Relaxed point defects in BaCu2Te2 (Pnma)

Each is one defect in a periodic cell, named by the atoms that it adds and removes. Nearby atoms may have rearranged, and its site needn't be the most stable one. Unless it was free, the lattice is the bulk crystal's, which may come from another functional.

Ba in place of one Cu atom (Ba13Cu23Te24, charge +1), loosely relaxed in r2SCAN:
60
Lattice="-10.1305 0 0 0 0 -11.4845 0 -13.3369 0" pbc="T T T"
Te -6.682 -12.215 -11.063
Te -6.662 -7.701 -11.1
Te -6.67 -3.38 -11.102
Cu -9.339 -7.822 -10.98
Cu -9.345 -3.384 -10.996
Cu -9.298 -12.28 -10.731
Cu -5.656 -9.955 -10.212
Cu -5.487 -5.523 -10.194
Cu -5.647 -1.128 -10.225
Ba -2.564 -12.242 -9.553
Te -9.929 -5.585 -9.576
Te -9.878 -9.992 -9.467
Te -9.881 -1.188 -9.464
Ba -2.583 -7.797 -9.446
Ba -2.575 -3.351 -9.446
Ba -7.584 -3.512 -7.953
Ba -7.606 -12.234 -7.852
Ba -7.592 -7.635 -7.944
Te -4.794 -10.015 -7.741
Te -4.744 -5.563 -7.672
Te -4.798 -1.128 -7.749
Cu -0.519 -5.523 -7.031
Cu -0.456 -9.999 -6.894
Cu -0.442 -1.07 -6.892
Cu -4.417 -12.25 -6.302
Te -1.745 -12.213 -6.261
Cu -4.263 -7.826 -6.26
Cu -4.264 -3.295 -6.257
Te -1.617 -7.766 -6.179
Te -1.618 -3.311 -6.179
Te -8.327 -9.535 -5.49
Te -8.327 -1.587 -5.484
Cu -5.739 -9.955 -5.296
Te -8.524 -5.564 -5.338
Cu -5.871 -5.561 -5.275
Cu -5.75 -1.16 -5.301
Ba -9.267 -12.234 -4.367
Cu -9.695 -7.65 -4.394
Cu -9.695 -3.48 -4.403
Te -5.446 -12.225 -3.83
Te -5.303 -7.742 -3.823
Te -5.311 -3.365 -3.824
Ba -2.582 -9.94 -3.684
Ba -2.477 -5.544 -3.72
Ba -2.59 -1.154 -3.685
Ba -7.592 -5.544 -2.109
Ba -7.505 -9.876 -1.956
Ba -7.509 -1.199 -1.959
Te -0.285 -7.739 -1.915
Te -0.287 -3.303 -1.93
Te -0.41 -12.188 -1.516
Cu -4.544 -12.261 -1.341
Cu -4.522 -7.752 -1.343
Cu -4.531 -3.391 -1.343
Te -3.445 -5.569 -0.45
Cu -0.803 -5.507 -0.524
Te -3.549 -9.988 -0.444
Cu -0.882 -9.807 -0.372
Te -3.528 -1.165 -0.445
Cu -0.86 -1.214 -0.376

Cu in place of one Te atom (Ba12Cu25Te23, charge +1), loosely relaxed in r2SCAN:
60
Lattice="-10.1305 0 0 0 0 -11.4845 0 -13.3369 0" pbc="T T T"
Cu -9.328 -7.819 -10.955
Te -6.657 -7.799 -11.002
Te -6.66 -3.286 -11.022
Cu -9.142 -12.269 -10.912
Cu -6.671 -12.189 -10.929
Cu -9.323 -3.38 -10.948
Cu -5.586 -10.086 -10.261
Cu -5.599 -0.963 -10.303
Cu -5.585 -5.52 -10.181
Te -9.837 -10.05 -9.598
Te -9.899 -5.586 -9.559
Te -9.848 -1.115 -9.588
Ba -2.619 -7.774 -9.472
Ba -2.608 -3.351 -9.477
Ba -2.569 -12.245 -9.441
Ba -7.691 -12.239 -7.733
Te -4.872 -10.061 -7.713
Ba -7.69 -7.791 -7.742
Te -4.842 -5.562 -7.668
Ba -7.685 -3.345 -7.744
Te -4.877 -1.061 -7.731
Cu -0.507 -9.999 -7.081
Cu -0.499 -1.072 -7.062
Cu -0.524 -5.524 -7.033
Cu -4.265 -7.813 -6.292
Cu -4.269 -3.292 -6.291
Cu -4.328 -12.226 -6.228
Te -1.616 -12.208 -6.183
Te -1.601 -7.786 -6.25
Te -1.601 -3.291 -6.242
Te -8.528 -10.031 -5.26
Te -8.523 -1.124 -5.261
Cu -5.856 -10.052 -5.208
Te -8.543 -5.586 -5.247
Cu -5.856 -5.582 -5.21
Cu -5.846 -1.064 -5.211
Cu -9.614 -12.25 -4.418
Cu -9.609 -7.818 -4.438
Cu -9.6 -3.364 -4.429
Te -5.275 -7.799 -3.834
Te -5.277 -3.326 -3.841
Te -5.234 -12.224 -3.693
Ba -2.419 -9.988 -3.741
Ba -2.439 -5.543 -3.748
Ba -2.425 -1.1 -3.733
Ba -7.493 -10.008 -2
Ba -7.502 -5.553 -2.001
Ba -7.51 -1.09 -2.002
Te -0.146 -12.195 -1.857
Te -0.238 -7.753 -1.919
Te -0.247 -3.305 -1.914
Cu -4.53 -7.808 -1.315
Cu -4.531 -3.368 -1.324
Cu -4.73 -12.264 -0.911
Te -3.505 -10.039 -0.463
Cu -0.793 -9.954 -0.541
Te -3.47 -5.578 -0.48
Cu -0.796 -5.512 -0.528
Te -3.491 -1.129 -0.458
Cu -0.795 -1.068 -0.54

Cu in place of one Te atom (Ba12Cu25Te23, charge -1), loosely relaxed in r2SCAN:
60
Lattice="-10.1305 0 0 0 0 -11.4845 0 -13.3369 0" pbc="T T T"
Te -6.69 -3.333 -11.055
Cu -9.335 -7.835 -10.979
Te -6.685 -7.744 -11.04
Cu -9.344 -3.386 -10.979
Cu -9.336 -12.278 -10.947
Te -6.687 -12.21 -10.948
Cu -5.595 -9.964 -10.195
Cu -5.58 -5.523 -10.202
Cu -5.58 -1.105 -10.224
Ba -2.656 -12.244 -9.471
Te -9.901 -10.033 -9.526
Ba -2.584 -7.803 -9.464
Te -9.892 -5.592 -9.547
Ba -2.596 -3.338 -9.477
Te -9.898 -1.148 -9.524
Ba -7.672 -7.826 -7.769
Ba -7.668 -3.322 -7.777
Ba -7.63 -12.239 -7.707
Te -4.799 -9.974 -7.711
Te -4.825 -5.567 -7.693
Te -4.813 -1.16 -7.729
Cu -0.531 -9.985 -6.997
Cu -0.515 -5.52 -7.029
Cu -0.529 -1.06 -6.986
Cu -4.271 -7.751 -6.275
Cu -4.269 -3.371 -6.281
Te -1.686 -12.197 -6.207
Te -1.59 -7.76 -6.168
Te -1.599 -3.303 -6.179
Cu -4.49 -12.24 -6.116
Cu -5.859 -10.256 -5.294
Te -8.503 -5.58 -5.291
Cu -5.861 -0.868 -5.289
Te -8.488 -10.053 -5.232
Cu -5.849 -5.537 -5.247
Te -8.502 -1.123 -5.245
Cu -9.688 -12.265 -4.486
Cu -9.583 -7.82 -4.425
Cu -9.607 -3.371 -4.439
Te -5.321 -3.263 -3.852
Cu -5.29 -12.237 -3.824
Te -5.325 -7.823 -3.844
Ba -2.611 -10.091 -3.707
Ba -2.461 -5.539 -3.715
Ba -2.627 -0.991 -3.714
Ba -7.414 -10.069 -1.989
Ba -7.528 -5.543 -2.047
Ba -7.402 -1.004 -2.021
Te -0.228 -12.188 -1.928
Te -0.253 -7.755 -1.934
Te -0.249 -3.28 -1.934
Cu -4.723 -12.245 -1.535
Cu -4.529 -7.808 -1.331
Cu -4.52 -3.363 -1.34
Cu -0.795 -9.956 -0.517
Te -3.465 -5.578 -0.465
Cu -0.791 -5.503 -0.527
Cu -0.791 -1.041 -0.51
Te -3.481 -10.02 -0.427
Te -3.474 -1.133 -0.446

Cu in place of one Te atom (Ba12Cu25Te23, charge -3), relaxed in r2SCAN:
60
Lattice="-10.1305 0 0 0 0 -11.4845 0 -13.3369 0" pbc="T T T"
Te -6.733 -7.761 -11.108
Te -6.762 -3.341 -11.1
Cu -9.33 -12.275 -10.96
Cu -9.401 -7.854 -11.004
Cu -9.427 -3.371 -11.018
Te -6.684 -12.223 -10.92
Cu -5.564 -9.933 -10.244
Cu -5.651 -5.541 -10.249
Cu -5.592 -1.164 -10.225
Te -9.91 -10.046 -9.499
Te -9.897 -5.591 -9.537
Te -9.911 -1.139 -9.514
Ba -2.681 -12.242 -9.437
Ba -2.596 -7.816 -9.447
Ba -2.6 -3.342 -9.443
Ba -7.654 -7.822 -7.814
Ba -7.654 -3.325 -7.814
Ba -7.547 -12.243 -7.656
Te -4.845 -9.958 -7.74
Te -4.865 -5.563 -7.74
Te -4.831 -1.201 -7.738
Cu -0.568 -5.518 -7.019
Cu -0.519 -9.965 -6.941
Cu -0.519 -1.07 -6.944
Cu -4.343 -7.757 -6.298
Cu -4.314 -3.367 -6.26
Te -1.684 -12.203 -6.192
Te -1.672 -7.753 -6.174
Te -1.65 -3.3 -6.167
Cu -4.439 -12.196 -5.998
Te -8.51 -5.582 -5.353
Te -8.494 -10.02 -5.27
Cu -5.812 -5.527 -5.255
Te -8.464 -1.135 -5.284
Cu -5.755 -10.24 -5.11
Cu -5.699 -0.854 -5.132
Cu -9.602 -12.262 -4.482
Cu -9.603 -7.818 -4.47
Cu -9.604 -3.364 -4.488
Cu -5.291 -12.2 -3.785
Te -5.341 -7.719 -3.836
Te -5.322 -3.359 -3.811
Ba -2.733 -10.06 -3.712
Ba -2.518 -5.549 -3.691
Ba -2.731 -1.007 -3.693
Ba -7.285 -10.095 -2.086
Ba -7.544 -5.536 -2.104
Ba -7.295 -0.99 -2.093
Te -0.257 -7.761 -1.98
Te -0.275 -3.273 -1.996
Te -0.207 -12.197 -1.942
Cu -4.725 -12.259 -1.501
Cu -4.51 -7.797 -1.328
Cu -4.54 -3.371 -1.295
Cu -0.723 -5.509 -0.555
Cu -0.699 -9.955 -0.531
Cu -0.772 -1.063 -0.517
Te -3.419 -10.002 -0.431
Te -3.431 -5.576 -0.415
Te -3.453 -1.15 -0.411

Cu in place of one Te atom (Ba12Cu25Te23, charge -2, atomic moments summing to 0.5 μB), relaxed in r2SCAN:
60
Lattice="-10.1305 0 0 0 0 -11.4845 0 -13.3369 0" pbc="T T T"
Te -6.705 -7.756 -11.075
Te -6.724 -3.329 -11.079
Cu -9.338 -12.272 -10.956
Cu -9.366 -7.845 -10.999
Cu -9.38 -3.378 -10.992
Te -6.691 -12.215 -10.934
Cu -5.586 -9.965 -10.213
Cu -5.604 -5.524 -10.231
Cu -5.592 -1.124 -10.223
Ba -2.666 -12.241 -9.452
Te -9.911 -10.04 -9.522
Te -9.894 -5.589 -9.544
Te -9.908 -1.139 -9.515
Ba -2.586 -7.8 -9.448
Ba -2.582 -3.356 -9.445
Ba -7.664 -7.812 -7.782
Ba -7.663 -3.328 -7.788
Ba -7.595 -12.245 -7.676
Te -4.821 -9.949 -7.72
Te -4.841 -5.56 -7.72
Te -4.822 -1.183 -7.733
Cu -0.533 -9.981 -6.985
Cu -0.524 -5.516 -7.022
Cu -0.529 -1.068 -6.968
Cu -4.271 -7.733 -6.277
Cu -4.275 -3.38 -6.273
Te -1.687 -12.202 -6.198
Te -1.613 -7.757 -6.167
Te -1.618 -3.302 -6.165
Cu -4.462 -12.23 -6.08
Te -8.504 -10.041 -5.258
Te -8.504 -5.58 -5.317
Cu -5.824 -5.528 -5.253
Te -8.484 -1.127 -5.261
Cu -5.829 -10.269 -5.212
Cu -5.776 -0.865 -5.208
Cu -9.674 -12.264 -4.487
Cu -9.607 -3.368 -4.452
Cu -9.582 -7.82 -4.436
Cu -5.282 -12.224 -3.821
Te -5.324 -7.752 -3.841
Te -5.315 -3.324 -3.829
Ba -2.7 -10.08 -3.714
Ba -2.473 -5.543 -3.707
Ba -2.685 -1 -3.704
Ba -7.332 -10.073 -2.055
Ba -7.547 -5.537 -2.071
Ba -7.347 -1.01 -2.062
Te -0.259 -7.766 -1.954
Te -0.256 -3.268 -1.955
Te -0.226 -12.186 -1.934
Cu -4.725 -12.263 -1.527
Cu -4.515 -7.794 -1.333
Cu -4.53 -3.373 -1.315
Cu -0.791 -9.956 -0.522
Cu -0.757 -5.51 -0.545
Cu -0.79 -1.039 -0.507
Te -3.466 -10.01 -0.432
Te -3.441 -5.577 -0.435
Te -3.465 -1.144 -0.427

Cu in place of one Ba atom (Ba11Cu25Te24, charge -1), loosely relaxed in r2SCAN:
60
Lattice="-10.1305 0 0 0 0 -11.4845 0 -13.3369 0" pbc="T T T"
Te -6.683 -7.755 -11.106
Te -6.679 -3.312 -11.108
Cu -9.397 -12.32 -10.991
Cu -9.373 -7.872 -11.002
Cu -9.364 -3.376 -11.003
Te -6.765 -12.198 -10.893
Cu -5.595 -5.524 -10.252
Cu -5.604 -9.968 -10.212
Cu -5.605 -1.076 -10.223
Te -9.913 -10.078 -9.618
Te -9.871 -5.604 -9.601
Te -9.926 -1.152 -9.586
Ba -2.628 -12.248 -9.494
Ba -2.599 -7.817 -9.509
Ba -2.604 -3.337 -9.506
Ba -7.661 -7.884 -7.878
Ba -7.651 -3.264 -7.873
Te -4.8 -9.987 -7.725
Te -4.815 -5.569 -7.744
Te -4.814 -1.147 -7.733
Cu -0.61 -10.029 -7.144
Cu -0.524 -5.525 -7.103
Cu -0.602 -1.058 -7.093
Cu -4.46 -12.249 -6.33
Cu -4.241 -7.775 -6.317
Cu -4.253 -3.349 -6.321
Te -1.701 -12.21 -6.224
Te -1.549 -7.759 -6.246
Te -1.574 -3.326 -6.238
Te -8.556 -10.042 -5.41
Te -8.446 -5.559 -5.4
Te -8.556 -1.125 -5.398
Cu -5.859 -10.102 -5.328
Cu -5.78 -5.524 -5.283
Cu -5.858 -1.056 -5.32
Cu -7.248 -12.26 -5.118
Cu -9.7 -12.261 -4.542
Cu -9.526 -7.757 -4.493
Cu -9.569 -3.395 -4.49
Te -5.305 -7.798 -3.884
Te -5.289 -3.284 -3.865
Ba -2.396 -9.956 -3.766
Ba -2.474 -5.541 -3.771
Ba -2.403 -1.123 -3.755
Te -5.139 -12.212 -3.714
Ba -7.498 -5.528 -2.107
Te -0.252 -12.176 -1.989
Ba -7.537 -10.026 -2.049
Te -0.213 -7.71 -2.005
Te -0.225 -3.31 -1.989
Ba -7.545 -1.048 -2.029
Cu -4.537 -7.812 -1.375
Cu -4.532 -3.362 -1.358
Cu -4.724 -12.258 -1.048
Cu -0.807 -9.89 -0.558
Te -3.465 -10.013 -0.514
Te -3.453 -5.584 -0.509
Cu -0.79 -5.508 -0.547
Te -3.457 -1.141 -0.511
Cu -0.795 -1.062 -0.532
